Relaxed surfaces of Bi2Se3 (R-3m)

Miller indices refer to the conventional cell with roughly a = 4.1 Å, c = 28.6 Å. A slab's termination, or an adsorbate's site, needn't be the most stable one. Unless it was free, the lattice is the bulk crystal's, which may come from another functional.

A (0001) slab (2 Bi and 3 Se atoms), relaxed in RPBE:
5
Lattice="4.0904 0 0 -2.0452 3.5424 0 0 0 21.4731" pbc="T T F"
Se 0 0 7.088
Bi 2.045 1.181 8.719
Se 0 2.362 10.737
Bi 0 0 12.754
Se 2.045 1.181 14.385

A (0001) slab with H added as an adsorbate (6 Bi, 1 H and 9 Se atoms, net moment 0.5 μB), relaxed in RPBE with the first 9 atoms held:
16
Lattice="0 7.0849 0 -6.1357 3.5424 0 0 0 21.4731" pbc="T T F"
Se 0 0 5.838
Se -2.045 3.542 5.838
Se -4.09 7.085 5.838
Bi -2.045 1.181 7.469
Bi -4.09 4.723 7.469
Bi 0 4.723 7.469
Se -4.09 2.362 9.487
Se 0 2.362 9.487
Se -2.045 5.904 9.487
Bi -6.128 3.547 11.362
Bi -2.049 3.572 11.573
Bi -4.067 7.067 11.573
Se -1.97 1.204 13.09
Se -6.078 8.319 13.09
Se -3.746 4.923 13.631
H -2.671 5.543 14.472

A (0001) slab with H added as an adsorbate (6 Bi, 1 H and 9 Se atoms), relaxed in RPBE with the first 9 atoms held:
16
Lattice="0 7.0849 0 -6.1357 3.5424 0 0 0 21.4731" pbc="T T F"
Se 0 0 5.838
Se -2.045 3.542 5.838
Se -4.09 7.085 5.838
Bi -2.045 1.181 7.469
Bi -4.09 4.723 7.469
Bi 0 4.723 7.469
Se -4.09 2.362 9.487
Se 0 2.362 9.487
Se -2.045 5.904 9.487
Bi -2.038 3.537 11.365
Bi -0.003 0.019 11.557
Bi -4.111 7.076 11.56
Se -2.094 1.23 13.088
Se -0.069 4.74 13.089
Se -4.41 4.905 13.596
H -5.488 5.516 14.439

A (0001) slab (6 Bi and 9 Se atoms), relaxed in RPBE with the first 9 atoms held:
15
Lattice="0 7.0849 0 -6.1357 3.5424 0 0 0 21.4731" pbc="T T F"
Se 0 0 5.838
Se -2.045 3.542 5.838
Se -4.09 7.085 5.838
Bi -2.045 1.181 7.469
Bi -4.09 4.723 7.469
Bi 0 4.723 7.469
Se -4.09 2.362 9.487
Se 0 2.362 9.487
Se -2.045 5.904 9.487
Bi -2.047 3.544 11.5
Bi -4.093 7.087 11.515
Bi -0.003 7.086 11.514
Se -2.044 1.183 13.139
Se -4.087 4.722 13.138
Se -0.001 4.721 13.139

A (0001) slab with N added as an adsorbate (6 Bi, 1 N and 9 Se atoms, net moment 1 μB), relaxed in RPBE with the first 9 atoms held:
16
Lattice="0 7.0849 0 -6.1357 3.5424 0 0 0 21.4731" pbc="T T F"
Se 0 0 5.838
Se -2.045 3.542 5.838
Se -4.09 7.085 5.838
Bi -2.045 1.181 7.469
Bi -4.09 4.723 7.469
Bi 0 4.723 7.469
Se -4.09 2.362 9.487
Se 0 2.362 9.487
Se -2.045 5.904 9.487
Bi -4.013 7.032 11.3
Bi -1.881 3.539 11.625
Bi -6.055 10.483 11.639
Se -4.034 4.739 13.077
Se -2.035 8.212 13.076
Se -0.202 4.861 14.261
N -1.423 5.528 15.213

A (0001) slab with N added as an adsorbate (6 Bi, 1 N and 9 Se atoms, net moment 1 μB), relaxed in RPBE with the first 9 atoms held:
16
Lattice="0 7.0849 0 -6.1357 3.5424 0 0 0 21.4731" pbc="T T F"
Se 0 0 5.838
Se -2.045 3.542 5.838
Se -4.09 7.085 5.838
Bi -2.045 1.181 7.469
Bi -4.09 4.723 7.469
Bi 0 4.723 7.469
Se -4.09 2.362 9.487
Se 0 2.362 9.487
Se -2.045 5.904 9.487
Bi -4.105 7.207 11.432
Bi -1.934 3.559 11.558
Bi -0.128 7.099 11.566
Se -6.106 8.293 13.177
Se -2.096 8.293 13.171
Se -4.095 4.754 13.273
N -4.054 5.163 14.939

A (0001) slab with N added as an adsorbate (6 Bi, 1 N and 9 Se atoms, net moment 1 μB), relaxed in RPBE with the first 9 atoms held:
16
Lattice="0 7.0849 0 -6.1357 3.5424 0 0 0 21.4731" pbc="T T F"
Se 0 0 5.838
Se -2.045 3.542 5.838
Se -4.09 7.085 5.838
Bi -2.045 1.181 7.469
Bi -4.09 4.723 7.469
Bi 0 4.723 7.469
Se -4.09 2.362 9.487
Se 0 2.362 9.487
Se -2.045 5.904 9.487
Bi -1.972 3.575 11.36
Bi -4.019 7.118 11.382
Bi -6.102 3.549 11.996
Se -2.168 1.254 13.153
Se -0.007 4.566 13.152
Se -3.529 5.052 13.574
N -5.038 4.14 13.872

A (0001) slab with N added as an adsorbate (6 Bi, 1 N and 9 Se atoms, net moment 0.5 μB), relaxed in RPBE with the first 9 atoms held:
16
Lattice="0 7.0849 0 -6.1357 3.5424 0 0 0 21.4731" pbc="T T F"
Se 0 0 5.838
Se -2.045 3.542 5.838
Se -4.09 7.085 5.838
Bi -2.045 1.181 7.469
Bi -4.09 4.723 7.469
Bi 0 4.723 7.469
Se -4.09 2.362 9.487
Se 0 2.362 9.487
Se -2.045 5.904 9.487
N -3.52 2.691 11.207
Bi -1.572 3.81 11.774
Bi -5.408 3.827 12.226
Bi -3.476 7.557 12.203
Se -1.471 1.609 13.713
Se -3.416 5.004 13.721
Se -5.567 8.577 13.741

A (0001) slab (2 Bi and 3 Se atoms), relaxed in RPBE:
5
Lattice="4.1437 0 0 -2.0719 3.5886 0 0 0 21.5056" pbc="T T F"
Se 0 0 7.149
Bi 2.072 1.196 8.754
Se 0 2.392 10.753
Bi 0 0 12.752
Se 2.072 1.196 14.357

A (0001) slab with H added as an adsorbate (6 Bi, 1 H and 9 Se atoms, net moment 0.3 μB), relaxed in RPBE with the first 9 atoms held:
16
Lattice="0 7.1772 0 -6.2156 3.5886 0 0 0 21.5056" pbc="T T F"
Se 0 0 5.899
Se -2.072 3.589 5.899
Se -4.144 7.177 5.899
Bi -2.072 1.196 7.504
Bi -4.144 4.785 7.504
Bi 0 4.785 7.504
Se -4.144 2.392 9.503
Se 0 2.392 9.503
Se -2.072 5.981 9.503
Bi -4.141 7.237 11.374
Bi -2.055 3.562 11.518
Bi -0.009 7.151 11.521
Se -6.199 8.326 13.059
Se -2.081 8.323 13.059
Se -4.14 4.432 13.481
H -4.144 3.182 14.307

A (0001) slab (6 Bi and 9 Se atoms), relaxed in RPBE with the first 9 atoms held:
15
Lattice="0 7.1772 0 -6.2156 3.5886 0 0 0 21.5056" pbc="T T F"
Se 0 0 5.899
Se -2.072 3.589 5.899
Se -4.144 7.177 5.899
Bi -2.072 1.196 7.504
Bi -4.144 4.785 7.504
Bi 0 4.785 7.504
Se -4.144 2.392 9.503
Se 0 2.392 9.503
Se -2.072 5.981 9.503
Bi -2.071 3.588 11.511
Bi -4.143 7.177 11.496
Bi 0 7.176 11.511
Se -4.143 4.787 13.108
Se -6.213 8.372 13.109
Se -2.074 8.372 13.109
